Relaxed crystal structures

AgCrF5 (C2/c), relaxed in r2SCAN:
{"group": "C2/c", "cell": {"a": 7.752, "b": 7.55, "c": 7.396, "beta": 121.59}, "sites": [["Cr", "4a", 0, 0, 0], ["Ag", "4b", 0, 0.5, 0], ["F", "4e", 0, 0.0708, 0.25], ["F", "8f", 0.2801, -0.0419, 0.1599], ["F", "8f", 0.0511, 0.2312, -0.0403]]}

AgCrF5 (C2/c), relaxed in r2SCAN:
{"group": "C2/c", "cell": {"a": 7.852, "b": 7.601, "c": 7.446, "beta": 122.82}, "sites": [["Cr", "4a", 0, 0, 0], ["Ag", "4b", 0, 0.5, 0], ["F", "4e", 0, 0.0671, 0.25], ["F", "8f", 0.2878, -0.0341, 0.1671], ["F", "8f", 0.0398, 0.2382, -0.0417]]}

MnPdF5 (P-1), relaxed in r2SCAN:
{"group": "P-1", "cell": {"a": 4.874, "b": 5.894, "c": 6.82, "alpha": 103.71, "beta": 69.59, "gamma": 93.58}, "sites": [["Mn", "2i", 0.1156, 0.2819, 0.2874], ["Pd", "2i", 0.5986, 0.7862, 0.2819], ["F", "2i", 0.068, 0.2578, 0.0305], ["F", "2i", 0.458, 0.435, 0.1983], ["F", "2i", 0.2992, 0.9755, 0.2208], ["F", "2i", 0.1172, 0.3664, 0.5742], ["F", "2i", 0.7415, 0.1488, 0.3895]]}

CuFeF5 (P-1), relaxed in r2SCAN:
{"group": "P-1", "cell": {"a": 4.811, "b": 5.339, "c": 6.976, "alpha": 103.9, "beta": 72.15, "gamma": 90.38}, "sites": [["Fe", "2i", 0.124, 0.2753, 0.273], ["Cu", "2i", 0.6294, 0.7818, 0.2861], ["F", "2i", 0.0776, 0.2599, 0.0208], ["F", "2i", 0.4613, 0.4681, 0.2252], ["F", "2i", 0.3438, 0.9629, 0.2171], ["F", "2i", 0.1246, 0.3806, 0.589], ["F", "2i", 0.7669, 0.1087, 0.3827]]}

FePdF5 (P-1), relaxed in r2SCAN:
{"group": "P-1", "cell": {"a": 4.959, "b": 5.698, "c": 7.046, "alpha": 104.42, "beta": 68.61, "gamma": 90.61}, "sites": [["Fe", "2i", 0.1159, 0.2823, 0.2794], ["Pd", "2i", 0.6105, 0.7818, 0.2856], ["F", "2i", 0.0729, 0.2597, 0.024], ["F", "2i", 0.4578, 0.4393, 0.2039], ["F", "2i", 0.3054, 0.9768, 0.2196], ["F", "2i", 0.1116, 0.3822, 0.5865], ["F", "2i", 0.7408, 0.1473, 0.3979]]}

AgFeF5 (P-1), relaxed in r2SCAN:
{"group": "P-1", "cell": {"a": 5.037, "b": 5.853, "c": 7.386, "alpha": 107.5, "beta": 64.65, "gamma": 95.24}, "sites": [["Fe", "2i", 0.1162, 0.2849, 0.2892], ["Ag", "2i", 0.6261, 0.7807, 0.2734], ["F", "2i", 0.0824, 0.2579, 0.0402], ["F", "2i", 0.475, 0.4373, 0.1976], ["F", "2i", 0.2704, 0.9884, 0.2296], ["F", "2i", 0.0971, 0.3915, 0.5793], ["F", "2i", 0.718, 0.1522, 0.4034]]}

NiFeF5 (P-1), relaxed in r2SCAN:
{"group": "P-1", "cell": {"a": 4.77, "b": 5.45, "c": 6.776, "alpha": 103.4, "beta": 68.79, "gamma": 90.42}, "sites": [["Fe", "2i", 0.1199, 0.2811, 0.271], ["Ni", "2i", 0.6047, 0.7871, 0.2927], ["F", "2i", 0.0898, 0.2513, 0.0002], ["F", "2i", 0.4668, 0.4586, 0.2092], ["F", "2i", 0.3204, 0.966, 0.2156], ["F", "2i", 0.1233, 0.3757, 0.5915], ["F", "2i", 0.7283, 0.1344, 0.4024]]}

NiFeF5 (C2/m), relaxed in r2SCAN:
{"group": "C2/m", "cell": {"a": 4.991, "b": 14.438, "c": 4.592, "beta": 91.09}, "sites": [["Fe", "4g", 0, 0.1047, 0], ["Ni", "4h", 0, 0.306, 0.5], ["F", "4i", 0.8569, 0, 0.2144], ["F", "8j", 0.3109, 0.1106, 0.2398], ["F", "8j", 0.8336, 0.2003, 0.2601]]}

MnTiF5 (P-1), relaxed in r2SCAN:
{"group": "P-1", "cell": {"a": 4.846, "b": 5.748, "c": 7.155, "alpha": 104.21, "beta": 68.89, "gamma": 90.49}, "sites": [["Ti", "2i", 0.1092, 0.2793, 0.2894], ["Mn", "2i", 0.6214, 0.7799, 0.2708], ["F", "2i", 0.0826, 0.2523, 0.0202], ["F", "2i", 0.4458, 0.4561, 0.214], ["F", "2i", 0.2974, 0.9629, 0.2214], ["F", "2i", 0.1306, 0.3818, 0.5872], ["F", "2i", 0.7278, 0.1345, 0.4075]]}

FePdF5 (C2/c), relaxed in r2SCAN:
{"group": "C2/c", "cell": {"a": 7.442, "b": 7.789, "c": 7.37, "beta": 119.05}, "sites": [["Fe", "4a", 0, 0, 0], ["Pd", "4b", 0, 0.5, 0], ["F", "4e", 0, 0.0621, 0.25], ["F", "8f", 0.3028, -0.0219, 0.1554], ["F", "8f", 0.0217, 0.2353, -0.0439]]}

FePdF5 (Pnna), relaxed in r2SCAN:
{"group": "Pnna", "cell": {"a": 5.295, "b": 4.7, "c": 14.278}, "sites": [["Fe", "4c", 0.25, 0, 0.1552], ["Pd", "4c", 0.25, 0, 0.5614], ["F", "4d", 0.1129, 0.25, 0.25], ["F", "8e", 0.9535, 0.7792, 0.1498], ["F", "8e", 0.4043, 0.7568, 0.0557]]}

FePdF5 (P21/c), relaxed in r2SCAN:
{"group": "P2_1/n", "cell": {"a": 13.142, "b": 4.919, "c": 5.674, "beta": 102.92}, "sites": [["Fe", "4e", 0.1414, 0.2721, 0.286], ["Pd", "4e", 0.1407, 0.7705, 0.7888], ["F", "4e", 0.0157, 0.0884, 0.2609], ["F", "4e", 0.1038, 0.5749, 0.4469], ["F", "4e", 0.1074, 0.4201, 0.9762], ["F", "4e", 0.199, 0.1123, 0.6124], ["F", "4e", 0.2096, 0.9545, 0.1543]]}
